Relaxed crystal structures

SnO (Pbca), relaxed in PBE:
{"group": "Pbca", "cell": {"a": 5.219, "b": 5.933, "c": 11.523}, "sites": [["Sn", "8c", 0.0212, 0.1711, 0.1155], ["O", "8c", 0.184, 0.8707, 0.0451]]}

SnO (Pbcm), relaxed in PBE:
{"group": "Pbcm", "cell": {"a": 6.129, "b": 5.668, "c": 4.526}, "sites": [["Sn", "4d", 0.2164, 0.977, 0.25], ["O", "4d", 0.8855, 0.1068, 0.25]]}

SnO (P213), relaxed in PBE:
{"group": "P2_13", "cell": {"a": 5.339}, "sites": [["Sn", "4a", 0.7397, 0.7397, 0.7397], ["O", "4a", 0.1317, 0.1317, 0.1317]]}

SnO (P-43m), relaxed in PBE:
{"group": "P-43m", "cell": {"a": 5.847}, "sites": [["Sn", "4e", 0.1998, 0.1998, 0.1998], ["O", "4e", 0.8287, 0.8287, 0.8287]]}

SnO (I41/a), relaxed in PBE:
{"group": "I4_1/a", "origin": 2, "cell": {"a": 9.737, "c": 7.474}, "sites": [["Sn", "16f", 0.0043, -0.0034, 0.2247], ["O", "16f", 0.9001, 0.0944, 0.0042]]}

SnO (Pca21), relaxed in PBE:
{"group": "Pca2_1", "cell": {"a": 5.631, "b": 5.849, "c": 5.287}, "sites": [["Sn", "4a", 0.9648, 0.2179, 0.25], ["O", "4a", 0.1312, 0.9115, 0.1136]]}

SnO (R-3), relaxed in PBE:
{"group": "R-3", "cell": {"a": 10.49, "c": 8.69}, "sites": [["Sn", "18f", 0.2412, 0.1824, 0.8129], ["O", "18f", 0.2973, 0.2517, 0.5789]]}

SnO (P31c), relaxed in PBE:
{"group": "P31c", "cell": {"a": 7.81, "c": 6.282}, "sites": [["Sn", "2b", "1/3", "2/3", 0.02], ["Sn", "6c", 0.3536, 0.2026, -0.018], ["O", "2b", "2/3", "1/3", 0.0053], ["O", "6c", 0.3575, 0.4288, 0.1816]]}

SnO (P63/m), relaxed in PBE:
{"group": "P6_3/m", "cell": {"a": 7.909, "c": 4.789}, "sites": [["Sn", "6h", 0.0965, 0.3359, 0.25], ["O", "6h", 0.2618, 0.1863, 0.25]]}
